MgLu2N (P63/mmc)

This crystal was built from MgSc2N (P63/mmc; itself a constructed crystal) by replacing Sc by Lu.

Our DFT code relaxed the cell in r2SCAN, with our DFT code's soft PAW datasets, plane waves to 500 eV, Gaussian smearing of 0.1 eV. A copy was also relaxed with PBEsol (our DFT code).

Computing times, on virtual CPUs of a shared AMD EPYC server
Method | k-points | One run
r2SCAN (our DFT code) | 13×13×2 | 56 s on 1 CPU
r2SCAN (VASP) | 13×13×2 | not given
PBEsol (our DFT code) | 13×13×2 | 34 s on 1 CPU
LAK (VASP) | 13×13×2 | not given
TASK (VASP) | 13×13×2 | not given
HSE06 (our DFT code) | 11×11×2 | 36 s on 8 CPUs
HSEsol (our DFT code) | 11×11×2 | 37 s on 8 CPUs
One run is the wall time to compute the 8-atom cell from scratch, at fixed geometry with those k-points, plus any analysis of its bands, orbitals and charges, which differs between methods.

The resistivity is only the part that phonons cause in a perfect, ordered crystal, by the Boltzmann equation with harmonic phonons and no thermal expansion. In tests, half of 74 compounds measured 1.1 to 2 times r2SCAN's value, or 1.2 to 2.1 times PBEsol's, in part from their defects. A quarter measured more, carbides often several times as much, and a few about a third less than was computed. The mean over directions is the inverse of the mean conductivity, and is near a polycrystal's value.

data_MgLu2N
_symmetry_space_group_name_H-M 'P63/mmc'
_symmetry_Int_Tables_number 194
_cell_length_a 3.379
_cell_length_b 3.379
_cell_length_c 16.255
_cell_angle_alpha 90
_cell_angle_beta 90
_cell_angle_gamma 120
loop_
_atom_site_label
_atom_site_fract_x
_atom_site_fract_y
_atom_site_fract_z
N1 0 0 0
Mg1 0.3333 0.6667 0.25
Lu1 0.6667 0.3333 0.0801

At 0 K, PBEsol finds no imaginary vibration in a supercell of 400 atoms.

Method | Formation energy (eV/atom) | Volume per atom (Å³) | Resistivity from phonons at 300 K (mean over directions), in μΩ cm | Bulk modulus (GPa)
r2SCAN | −0.944 | 20.09 | n/a | n/a
PBEsol | −0.898 | 19.58 | 35.1 | 74

It has no band gap in r2SCAN, and the states at the Fermi level are mainly Lu d. It has none in HSE06 or HSEsol either.